Relaxed structures: CrHf on amorphous ZrO2

The learned potential PET-MAD made the oxide and the electrode by melting and quenching. DFT then relaxed the atoms toward forces of 0.1 eV/Å.

A periodic stack of oxide and electrode (Cr36Hf35O84Zr42), relaxed in r2SCAN:
197
Lattice="10.5 0 0 0 10.5 0 0 0 25.5488" pbc="T T T"
O 6.794 5.729 0.099
Zr 3.659 2.632 0.158
Zr 3.765 9.447 0.238
Zr 1.11 6.283 0.319
O 8.05 7.957 0.73
Zr 9.499 9.586 0.674
Zr 10.25 2.634 0.806
O 0.472 0.633 1.133
O 0.566 4.529 1.14
O 3.514 0.731 1.285
O 5.434 3.004 1.33
O 0.243 7.958 1.288
Zr 7.033 1.391 1.378
O 5.133 8.287 1.381
O 8.207 3.144 1.512
Zr 6.856 4.72 1.923
O 4.956 5.77 1.91
O 2.786 3.098 1.993
O 7.941 10.107 1.972
O 2.189 6.303 2.214
O 2.704 9.009 2.212
Zr 7.11 8.158 2.513
Zr 1.919 0.442 2.58
O 0.207 2.648 2.928
O 7.735 6.218 2.895
Zr 4.011 7.336 2.938
Zr 1.516 4.44 3.096
O 5.901 1.211 3.167
Zr 4.421 2.792 3.28
Zr 1.009 7.803 3.31
O 0.446 9.802 3.53
O 0.099 6.002 3.655
O 6.184 3.943 3.758
O 5.6 7.912 4.004
O 2.957 1.336 4.061
O 3.374 4.46 4.072
O 8.308 8.375 4.178
O 8.457 1.29 4.258
O 2.68 7.621 4.465
Zr 9.857 2.715 4.825
Zr 9.022 6.461 4.937
O 1.088 3.823 5.05
Zr 6.585 1.194 5.117
O 8.674 4.346 5.053
Zr 9.503 9.873 5.111
O 4.794 2.481 5.417
O 0.084 7.936 5.482
Zr 6.574 4.342 5.738
O 5.176 10.253 5.665
O 7.096 6.347 5.827
Zr 3.516 0.828 6.041
O 10.344 1.101 5.989
Zr 2.925 4.078 6.101
Zr 6.322 8.362 6.093
O 2.055 9.982 6.108
O 7.586 10.149 6.055
O 4.797 5.023 6.393
Zr 2.163 7.937 6.553
O 7.123 2.576 6.675
O 2.248 5.854 6.716
O 2.347 2.248 6.945
O 4.385 7.993 6.95
Cr 9.795 8.075 7.446
Hf 0.706 0.126 7.638
Cr 7.996 6.494 7.719
Hf 8.146 10.258 8.046
Hf 4.87 6.199 8.063
Hf 1.571 5.632 8.678
Hf 7.069 2.862 8.81
Hf 4.536 9.149 8.815
Hf 1.897 2.607 8.954
Cr 7.204 7.946 9.038
Cr 1.029 8.086 8.96
Cr 9.611 4.149 9.276
Cr 9.405 6.305 9.556
Cr 6.91 5.444 9.938
Cr 9.611 9.132 9.889
Hf 9.642 1.681 10.333
Hf 4.101 4.387 10.345
Cr 3.084 7.3 10.269
Hf 4.472 1.393 10.379
Hf 1.844 10.279 10.392
Cr 5.54 7.096 10.651
Hf 7.159 10.36 10.815
Cr 0.649 4.202 10.877
Cr 0.34 7.391 10.983
Cr 6.383 2.963 11.391
Cr 2.083 2.7 11.53
Cr 2.119 5.889 11.784
Hf 8.085 7.461 11.833
Hf 4.604 9.245 11.845
Hf 8.696 4.426 12.022
Cr 6.241 5.242 12.283
Cr 4.103 6.09 12.453
Hf 9.81 9.962 12.517
Cr 4.673 3.16 12.693
Hf 1.94 8.438 12.728
Cr 7.988 1.599 12.999
Hf 2.665 0.914 13.147
Cr 5.578 1.044 13.07
Hf 10.455 2.342 13.418
Cr 7.182 9.861 13.613
Hf 10.492 6.413 13.727
Hf 2.303 4.122 13.902
Cr 6.748 3.225 13.953
Hf 5.94 7.582 13.951
Cr 8.008 5.689 14.529
Cr 8.618 8.471 14.554
Hf 5.306 5.089 14.958
Hf 2.909 6.914 14.977
Hf 4.362 9.802 15.019
Cr 8.582 3.234 15.239
Hf 0.893 9.716 15.249
Cr 6.707 1.283 15.292
Cr 9.058 0.531 15.516
Hf 4.171 2.219 15.503
Cr 1.198 2.02 15.746
Cr 0.039 4.45 15.822
Cr 7.099 9.454 15.929
Cr 7.396 6.852 16.528
Hf 9.88 7.342 16.671
Hf 5.042 7.641 16.942
Cr 2.683 0.174 16.999
Cr 10.172 2.701 17.124
Cr 8.494 4.863 17.114
Cr 8.091 1.229 17.207
Hf 6.215 3.43 17.21
Hf 3.279 4.733 17.166
Cr 2.47 2.023 17.628
Hf 2.175 8.193 17.745
Hf 5.232 0.317 17.784
Hf 0.163 0.274 18.173
O 0.597 6.879 18.336
Hf 7.982 9.135 18.408
O 4.99 4.644 18.75
Zr 0.388 4.868 18.727
O 6.327 2.175 18.986
O 2.439 5.062 19.059
O 8.862 5.116 19.062
Zr 6.895 5.871 19.137
O 10.418 2.724 19.193
O 8.431 0.742 19.25
O 6.224 9.515 19.334
Zr 8.326 3.051 19.495
O 2.462 2.366 19.647
O 4.513 0.719 19.857
Zr 4.429 2.887 19.921
O 2.301 8.04 19.896
Zr 3.708 6.281 20.082
O 0.761 0.143 20.184
Zr 0.122 7.801 20.154
Zr 2.805 10.176 20.301
Zr 6.609 0.582 20.526
O 8.823 8.727 20.518
O 7.012 4.332 20.622
O 5.6 6.926 20.631
Zr 0.845 2.159 20.985
O 0.059 5.935 21.013
O 4.232 4.431 21.319
O 5.704 2.242 21.572
O 9.479 3.103 21.719
O 2.478 1.147 21.902
O 3.321 9.087 22.047
O 3.323 6.63 22.153
O 0.464 8.46 22.175
O 5.632 10.091 22.168
O 7.902 0.588 22.273
O 1.494 3.701 22.303
Zr 5.343 8.08 22.374
Zr 9.071 9.418 22.427
Zr 6.325 4.277 22.483
Zr 10.185 4.954 22.822
O 10.445 0.764 22.876
O 7.409 8.096 22.871
O 8.109 5.31 22.997
Zr 3.12 4.68 23.074
Zr 2.114 7.944 23.2
Zr 5.539 1.222 23.437
Zr 8.87 2.051 23.483
O 5.318 5.809 23.464
O 7.005 2.78 23.731
O 4.386 3.054 23.717
O 1.483 5.924 23.704
Zr 1.818 0.831 23.751
O 4.886 8.285 24.348
O 3.806 0.682 24.391
O 9.922 3.471 24.411
O 9.352 8.953 24.365
Zr 8.048 6.936 24.486
O 1.909 9.517 24.593
O 9.861 6.247 24.657
O 1.725 2.341 25.067
O 3.387 4.806 25.227
O 6.119 0.664 25.352
O 8.867 1.163 25.435
Zr 4.759 6.349 25.433
O 2.853 7.394 25.371

A periodic stack of oxide and electrode (Cr36Hf35O84Zr42), relaxed in r2SCAN:
197
Lattice="10.5 0 0 0 10.5 0 0 0 25.6909" pbc="T T T"
O 5.733 7.356 0.069
O 5.925 10.068 0.33
Zr 7.127 5.916 0.458
Zr 7.201 1.166 0.556
O 3.26 1.725 0.593
Zr 9.396 3.562 0.734
Zr 2.076 3.384 0.789
Zr 9.41 9.108 0.879
O 0.613 4.892 1.081
O 3.227 6.572 1.436
O 0.326 7.377 1.538
O 0.39 2.333 1.563
O 7.642 3.099 1.62
Zr 2.142 8.528 1.769
O 0.585 9.923 1.847
O 8.568 0.498 1.9
O 3.631 10.07 1.892
O 8.735 5.331 1.973
O 8.103 8.14 2.047
O 5.868 1.337 2.281
O 6.048 5.314 2.25
O 3.325 3.627 2.362
Zr 3.86 1.476 2.679
Zr 4.143 5.587 2.995
Zr 0.086 5.854 2.989
Zr 10.498 0.952 3.128
Zr 7.534 4.323 3.438
O 2.037 1.094 3.561
O 2.523 8.54 3.727
Zr 7.249 0.959 3.859
O 8.978 2.279 3.891
O 1.978 5.962 3.876
Zr 7.823 8.215 3.947
O 6.312 9.546 3.863
O 4.858 7.18 4.055
O 9.947 7.374 4.227
O 8.933 10.067 4.168
O 6.498 2.886 4.425
O 9.332 4.81 4.406
O 1.106 3.481 4.542
Zr 4.431 9.098 4.582
O 4.362 0.747 4.673
O 4.392 4.732 4.829
O 7.275 6.246 4.81
O 0.263 0.961 5.316
Zr 1.592 7.652 5.443
Zr 9.989 3.1 5.599
Zr 2.413 4.59 5.602
Zr 2.302 0.889 5.715
O 7.099 0.776 5.984
O 2.789 9.38 6.04
O 3.321 2.651 6.071
Zr 5.404 6.157 6.057
Zr 9.109 6.53 6.093
O 8.03 8.48 6.074
O 0.704 5.911 6.247
Zr 5.489 2.295 6.276
Zr 9.235 10.29 6.344
O 3.258 6.633 6.354
O 5.241 8.438 6.396
O 0.054 8.544 6.478
O 6.29 4.185 6.857
O 9.126 4.547 6.923
O 9.109 1.898 7.211
Hf 6.854 8.766 7.732
Hf 3.663 8.547 7.952
Cr 7.52 0.825 8.132
Hf 2.716 2.907 8.126
Cr 3.564 5.689 8.139
Hf 7.875 3.515 8.228
Hf 0.363 5.052 8.186
Cr 5.158 4.432 8.431
Hf 0.307 8.539 8.559
Hf 10.423 1.58 8.915
Cr 2.333 0.221 9.093
Hf 5.134 1.571 9.428
Cr 8.79 9.829 9.528
Hf 8.106 6.769 9.567
Cr 5.084 6.743 9.716
Hf 2.404 6.75 10.203
Cr 1.637 4.046 10.263
Cr 3.919 4.139 10.339
Cr 9.522 3.948 10.474
Cr 2.534 1.687 10.617
Cr 8.03 1.839 10.583
Cr 10.474 6.441 10.581
Hf 6.64 9.793 10.729
Cr 1.024 9.944 10.675
Hf 6.521 4.378 11.014
Hf 3.785 9.205 11.282
Cr 0.234 2.372 11.448
Cr 6.294 7.231 11.563
Cr 9.304 0.534 11.654
Cr 6.066 1.813 11.969
Cr 8.969 5.891 11.967
Cr 3.756 2.97 12.242
Hf 1.236 4.683 12.602
Hf 4.185 5.936 12.638
Hf 1.071 7.95 12.591
Hf 8.634 8.571 12.638
Hf 1.516 0.662 12.939
Hf 8.614 3.25 13.015
Cr 7.248 0.743 13.257
Cr 7.162 5.88 13.313
Cr 5.99 8.273 13.389
Hf 4.579 0.487 13.946
Cr 9.777 5.928 14.142
Hf 5.753 3.469 14.152
Cr 2.997 2.771 14.279
Hf 3.486 8.26 14.627
Cr 1.353 6.38 14.849
Hf 0.412 3.236 15.025
Hf 9.342 0.28 15.08
Cr 6.091 6.3 15.072
Cr 8.335 7.368 15.086
Cr 0.194 8.234 15.053
Cr 8.031 4.705 15.517
Hf 3.403 5.114 15.617
Cr 8.042 2.543 15.682
Hf 6.725 9.305 15.679
Hf 1.751 0.358 15.759
Cr 4.093 2.207 16.222
Cr 6.059 1.398 16.277
Hf 10.409 5.551 16.904
Cr 10.321 1.873 17.007
Cr 9.682 8.703 16.963
Hf 4.202 10.146 17.135
Hf 4.938 7.137 17.201
Hf 1.815 8.108 17.248
Hf 5.902 3.994 17.275
Hf 7.779 6.724 17.571
Hf 2.182 3.359 17.715
Cr 0.113 10.485 18.142
Hf 7.98 1.604 18.33
Cr 2.063 0.81 18.434
O 4.421 8.623 18.625
O 0.895 4.861 18.707
O 8.335 8.37 18.684
O 6.254 3.041 19.17
O 1.698 7.689 19.324
Zr 6.44 9.087 19.352
Zr 4.334 1.974 19.482
O 3.333 3.847 19.511
Zr 10.152 7.975 19.642
Zr 2.701 5.766 19.742
O 8.785 2.94 19.765
O 7.577 0.28 19.956
O 10.264 10.093 19.963
O 9.271 6.012 20.111
Zr 3.119 9.355 20.144
Zr 10.304 4.188 20.331
O 2.573 0.99 20.408
O 3.787 7.177 20.67
O 6.491 7.673 20.722
O 4.966 10.343 20.733
Zr 7.135 3.353 21.013
O 1.391 5.373 21.28
O 9.184 8.32 21.504
Zr 8.94 10.337 21.502
O 6.547 5.154 21.604
O 5.354 2.534 21.803
O 0.696 2.981 21.88
O 1.893 9.346 21.874
O 8.866 4.213 22.05
Zr 8.349 6.456 22.002
Zr 5.184 6.665 22.015
O 7.847 1.773 22.236
Zr 1.792 1.045 22.311
Zr 5.891 0.58 22.47
O 3.908 4.97 22.537
O 10.291 0.781 22.767
O 7.387 9.787 22.752
Zr 1.89 4.473 23.067
O 2.919 2.587 23.151
O 9.938 6.327 23.175
Zr 9.507 2.665 23.273
O 6.846 7.142 23.261
O 3.927 7.457 23.464
Zr 2.003 8.508 23.736
O 5.036 9.775 23.699
Zr 4.732 3.446 23.753
O 2.431 0.066 24.025
O 1.802 6.331 24.305
O 5.621 1.737 24.425
O 0.495 3.578 24.504
Zr 6.82 8.796 24.552
O 5.64 4.935 24.936
O 0.327 8.507 24.879
O 8.624 2.229 25.043
O 3.182 4.326 25.022
O 8.671 4.966 25.118
Zr 10.315 6.415 25.092
Zr 3.965 6.396 25.195
O 8.277 10.09 25.219
O 8.447 7.471 25.413
Zr 4.022 10.481 25.459
O 3.073 8.588 25.568

A periodic stack of oxide and electrode (Cr36Hf35O84Zr42), relaxed in r2SCAN:
197
Lattice="10.5 0 0 0 10.5 0 0 0 25.6205" pbc="T T T"
O 2.898 2.101 0.007
Zr 7.692 9.389 0.087
O 9.349 3.22 0.18
Zr 7.436 2.171 0.253
Zr 3.916 4.145 0.254
O 5.641 5.279 0.29
O 1.645 8.155 0.301
O 5.402 2.266 0.608
O 0.775 0.788 0.725
O 9.695 8.968 0.812
O 5.941 10.177 0.908
O 8.119 5.688 0.964
O 8.43 0.634 1.109
O 2.929 5.815 1.148
O 3.334 10.162 1.222
O 0.19 5.82 1.339
O 1.127 3.315 1.637
O 4.811 7.892 1.734
Zr 6.279 6.466 1.869
Zr 2.844 7.984 1.934
O 7.5 8.137 1.886
Zr 2.378 1.587 2.043
O 7.377 3.244 2.114
Zr 9.41 4.045 2.114
Zr 9.404 7.257 2.078
O 3.755 3.533 2.276
Zr 9.904 0.026 2.447
Zr 5.183 9.82 2.807
Zr 2.08 4.824 2.89
O 1.337 0.208 3.111
O 9.715 2.107 3.104
Zr 5.58 2.591 3.101
O 4.042 1.06 3.234
O 8.69 5.769 3.32
O 10.386 8.479 3.296
O 2.042 6.821 3.369
O 6.473 0.832 3.613
O 5.764 6.106 3.693
O 3.463 9.039 3.753
O 0.209 4.463 3.918
O 8.884 10.204 4.218
O 2.091 2.45 4.261
O 6.112 8.897 4.385
Zr 0.141 2.524 4.847
O 2.954 4.938 4.757
Zr 2.515 0.107 4.887
O 5.339 3.252 4.895
Zr 9.322 5.632 5.308
Zr 7.249 10.326 5.328
Zr 2.651 6.938 5.436
Zr 6.394 7.084 5.373
O 8.478 7.64 5.397
Zr 10.124 8.888 5.425
O 0.429 0.567 5.507
O 1.747 8.844 5.681
O 9.023 3.53 5.832
O 0.506 6.7 5.794
Zr 3.368 3.333 6
O 7.33 5.423 5.984
O 3.621 1.262 6.184
O 6.889 1.462 6.448
O 4.591 7.062 6.402
Zr 6.837 3.522 6.603
O 1.052 2.716 6.997
O 8.831 10.096 6.964
O 4.953 4.132 7.255
Hf 0.087 0.725 7.576
Cr 1.584 9.02 7.669
Hf 9.78 3.749 7.843
Hf 0.74 6.42 7.929
Hf 3.35 0.475 8.084
Hf 3.82 5.773 8.071
Hf 5.186 8.489 8.146
Hf 7.307 0.843 8.406
Hf 9.127 8.645 8.638
Cr 7.225 5.995 9.044
Hf 1.964 2.895 9.088
Cr 2.734 8.002 9.221
Hf 5.096 3.293 9.26
Cr 7.826 3.528 9.393
Cr 8.93 6.141 9.942
Cr 5.054 10.441 10.016
Cr 9.684 2.133 10.075
Hf 1.121 10.373 10.247
Cr 5.02 6.187 10.319
Cr 0.945 7.721 10.424
Cr 10.416 4.108 10.455
Cr 8.825 0.054 10.698
Hf 2.32 5.52 10.792
Hf 6.721 8.473 10.83
Cr 3.699 1.254 10.898
Hf 6.69 1.784 11.229
Cr 9.42 8.637 11.514
Hf 3.422 8.689 11.643
Cr 1.317 2.707 11.724
Hf 7.097 4.978 11.73
Hf 4.168 3.65 12.257
Hf 10.23 6.009 12.419
Cr 4.838 6.432 12.363
Cr 10.201 0.476 12.594
Cr 2.227 0.821 12.601
Hf 9.215 2.968 12.688
Cr 0.668 8.845 12.794
Cr 7.712 10.483 13.001
Hf 4.937 0.141 13.085
Cr 8.049 7.272 13.05
Cr 2.276 6.803 13.321
Cr 6.272 8.404 13.543
Hf 6.713 2.727 14.08
Hf 1.562 4.318 14.14
Cr 8.906 9.161 14.203
Cr 0.656 1.694 14.331
Cr 8.098 5.266 14.434
Cr 6.136 5.664 14.51
Cr 4.402 7.595 14.492
Hf 2.399 9.495 14.674
Hf 3.638 2.129 14.814
Cr 4.119 4.896 14.842
Cr 8.928 1.161 14.915
Hf 10.313 7.078 15.212
Hf 6.492 0.048 15.608
Cr 2.634 6.642 15.615
Cr 6.98 7.78 15.609
Cr 0.051 10.381 15.648
Hf 9.627 3.84 15.919
Cr 4.441 8.846 16.318
Cr 0.995 1.837 16.395
Hf 6.236 3.577 16.642
Cr 1.073 5.702 16.911
Hf 2.858 3.822 17.06
Hf 9.005 9.071 17.157
Hf 7.823 6.085 17.309
Hf 4.796 6.433 17.253
Hf 3.322 0.519 17.465
Hf 8.584 1.543 17.616
Cr 6.357 8.821 17.632
Hf 1.678 8.272 17.682
O 6.799 2.405 18.477
O 1.16 6.417 18.719
O 10.292 8.78 18.94
O 2.267 9.881 18.917
O 3.451 4.109 19.014
Zr 0.365 0.331 19.236
O 4.402 0.854 19.151
O 9.53 2.309 19.363
Zr 4.929 2.715 19.44
Zr 7.995 3.961 19.438
Zr 9.789 6.588 19.439
O 4.758 6.73 19.378
O 7.521 6.072 19.564
O 6.253 9.076 19.564
Zr 4.121 8.857 19.697
Zr 2.852 5.924 19.856
Zr 8.23 9.194 20.072
O 9.646 4.761 20.38
O 1.427 1.497 20.641
O 6.301 3.926 20.815
O 2.604 7.773 20.947
O 9.53 0.068 20.969
Zr 0.186 3.15 21.078
Zr 6.002 6.224 21.068
O 9.21 7.633 21.107
O 1.6 4.758 21.18
O 3.968 2.733 21.445
O 3.837 10.094 21.478
O 4.183 5.449 21.555
O 6.718 1.257 21.834
O 5.09 7.997 21.827
Zr 2.752 1.21 22.155
O 9.213 2.639 22.229
O 7.554 9.273 22.151
Zr 5.692 9.973 22.516
Zr 5.769 2.882 22.625
Zr 8.678 0.744 22.694
O 7.292 6.104 22.675
Zr 2.804 4.554 22.801
Zr 3.1 8.294 22.817
O 1.583 2.75 22.984
Zr 8.935 7.647 23.095
O 4.594 1.251 23.398
O 2.151 10.118 23.528
O 0.511 7.924 23.639
O 2.715 6.488 23.674
O 4.415 3.905 23.889
O 10.326 1.095 24.026
O 9.121 9.515 24.02
O 4.653 9.251 24.111
O 7.1 3.442 24.157
O 9.582 5.909 24.218
O 7.087 0.564 24.384
Zr 7.583 5.413 24.65
O 7.49 7.603 24.736
O 1.818 4.437 24.792
Zr 0.515 9.737 24.814
Zr 1.034 6.361 25.04
Zr 0.757 2.559 25.111
Zr 4.45 0.481 25.357

A periodic stack of oxide and electrode (Cr36Hf35O84Zr42), relaxed in r2SCAN:
197
Lattice="10.5 0 0 0 10.5 0 0 0 25.5769" pbc="T T T"
O 6.593 4.066 0.112
Zr 8.259 5.519 0.145
Zr 0.805 7.374 0.056
Zr 7.836 8.816 0.115
O 9.216 3.175 0.25
O 8.604 0.227 0.277
Zr 4.824 5.933 0.439
Zr 7.469 1.975 0.467
O 2.802 6.187 0.511
O 8.992 7.38 1.043
O 4.63 7.988 1.005
O 0.53 1.495 1.121
O 1.169 3.999 1.26
O 0.508 9.299 1.468
O 3.201 10.44 1.472
O 4.157 4.304 1.648
O 5.912 1.619 1.865
O 6.363 6.232 1.93
O 6.87 9.194 1.908
O 8.796 4.839 2.037
O 0.905 6.779 2.055
O 8.337 1.91 2.384
Zr 9.989 3.141 2.378
Zr 2.349 5.336 2.418
Zr 1.584 0.378 2.53
Zr 5.403 7.961 2.911
Zr 4.675 2.785 2.969
Zr 7.153 0.313 3.242
Zr 10.278 8.128 3.161
O 3.838 6.65 3.312
O 2.933 1.774 3.42
Zr 7.498 5.425 3.433
O 8.918 9.696 3.57
O 0.761 4.372 3.733
O 0.309 1.743 3.763
O 6.006 4.118 3.95
O 8.848 6.865 4.128
O 0.987 9.609 4.144
O 5.654 9.578 4.13
O 3.319 4.207 4.193
O 5.648 1.641 4.578
O 8.621 3.995 4.568
O 6.257 6.827 4.574
O 0.816 7.1 4.772
Zr 1.844 2.835 4.909
O 8.079 1.102 4.997
Zr 9.925 0.312 5.194
Zr 4.583 5.535 5.155
Zr 10.162 5.44 5.285
Zr 7.149 2.834 5.578
Zr 7.671 7.781 5.922
O 3.177 10.004 5.904
Zr 5.103 0.145 6.032
O 3.562 7.099 6.04
O 1.079 1.275 6.147
Zr 1.965 8.331 6.078
O 9.278 9.157 6.235
O 0.743 3.938 6.326
O 5.786 4.18 6.522
O 8.38 5.868 6.49
O 6.375 9.148 6.672
O 6.325 1.498 7.292
Cr 2.596 0.781 7.374
Hf 4.193 3.323 7.675
Cr 1.176 5.243 7.707
Hf 0.434 2.456 7.875
Cr 9.596 6.377 7.923
Hf 3.763 6.481 8.034
Hf 6.957 5.262 8.06
Hf 9.54 9.466 8.321
Hf 6.187 8.376 8.578
Hf 7.818 1.96 8.799
Hf 1.266 7.526 9.135
Cr 3.638 8.964 9.13
Cr 1.54 10.449 9.134
Hf 4.97 0.706 9.214
Cr 9.889 4.983 9.32
Cr 1.953 4.865 9.653
Cr 10.268 1.01 10.033
Hf 2.54 2.326 10.113
Cr 4.552 4.797 10.078
Cr 5.423 3.002 10.202
Hf 8.481 7.287 10.198
Cr 7.915 9.964 10.431
Hf 7.477 4.404 10.943
Cr 5.972 6.578 10.877
Cr 2.918 9.845 10.923
Hf 3.296 7.028 11.435
Hf 0.31 8.85 11.384
Hf 10.285 3.256 11.574
Hf 5.535 9.138 11.641
Cr 0.698 6.006 11.728
Hf 6.988 1.48 11.879
Cr 2.391 4.573 11.873
Cr 9.351 0.596 12.02
Cr 1.414 0.807 12.09
Hf 4.225 1.372 12.401
Cr 9.137 5.963 12.527
Hf 5.024 4.475 12.758
Hf 8.232 8.646 13.048
Cr 6.915 6.365 13.059
Cr 2.948 9.174 13.097
Cr 2.386 3.021 13.336
Cr 0.488 9.757 13.745
Cr 0.483 7.256 13.811
Cr 4.996 7.515 13.755
Cr 0.322 1.82 13.933
Hf 7.791 3.588 14.091
Hf 0.235 4.509 14.342
Cr 2.674 0.634 14.358
Hf 2.892 5.835 14.404
Hf 8.702 0.532 14.626
Cr 8.611 6.236 14.841
Hf 5.249 10.098 14.806
Hf 4.915 2.582 15.222
Cr 2.124 2.795 15.396
Cr 9.963 8.301 15.353
Hf 2.424 8.58 15.57
Cr 0.869 0.345 15.69
Hf 5.852 5.718 15.775
Hf 7.368 8.521 16.09
Cr 8.689 4.655 16.434
Cr 7.439 0.834 16.637
Hf 0.467 6.242 16.859
Hf 3.251 0.816 17.039
Hf 10.196 2.352 16.983
Hf 3.23 4.355 17.162
Cr 3.565 6.873 17.233
Cr 4.857 8.183 17.264
Cr 8.059 6.276 17.414
Cr 5.939 0.263 17.544
Hf 10.007 9.646 17.54
Hf 6.616 3.17 17.69
O 0.533 2.651 18.855
O 0.315 6.343 18.972
O 2.785 7.038 18.955
O 3.093 0.996 19.104
O 2.729 4.308 19.217
O 0.707 9.297 19.179
O 7.943 6.416 19.281
O 5.033 8.008 19.288
O 6.375 10.227 19.342
O 5.473 4.195 19.374
Zr 8.156 0.773 19.531
O 7.641 2.723 19.473
Zr 1.04 0.823 19.723
Zr 0.605 4.47 19.724
Zr 7.041 8.12 19.825
Zr 4.284 5.996 19.935
Zr 4.398 9.955 20.018
Zr 3.986 2.762 20.064
Zr 7.413 4.665 20.217
Zr 1.358 7.695 20.202
O 8.642 9.231 20.353
O 9.859 1.248 20.827
O 2.628 9.51 20.95
O 9.345 4.388 20.963
O 4.743 1.207 21.243
O 2.145 2.199 21.198
O 6.116 6.365 21.158
O 3.961 4.363 21.506
O 1.087 5.511 21.518
O 3.193 7.049 21.53
O 5.672 9.07 21.679
O 7.577 0.637 21.761
O 7.049 3.431 21.865
O 0.557 8.525 22.011
Zr 8.846 2.236 22.339
O 8.566 7.194 22.298
Zr 9.156 9.281 22.38
Zr 9.799 5.609 22.755
Zr 2.917 5.436 22.917
Zr 2.603 8.65 22.874
Zr 5.964 0.428 22.995
Zr 2.957 1.899 23.01
Zr 6.183 7.475 22.999
O 10.155 3.504 23.278
O 9.729 0.519 23.384
O 3.65 10.455 23.434
O 4.849 2.305 23.615
Zr 6.206 3.838 23.617
O 7.344 9.157 23.576
O 7.956 5.057 23.674
O 1.71 6.855 23.753
O 2.349 3.77 23.885
O 4.842 5.433 23.933
O 4.386 8.027 23.885
O 7.392 2.017 23.958
O 1.485 1.418 24.342
O 9.802 8.66 24.582
O 1.902 9.142 24.849
O 10.194 5.705 24.864
O 6.806 7.018 25.024
O 5.803 0.003 25.083
Zr 0.686 3.203 25.052
Zr 0.137 10.493 25.178
Zr 4.054 9.605 25.481
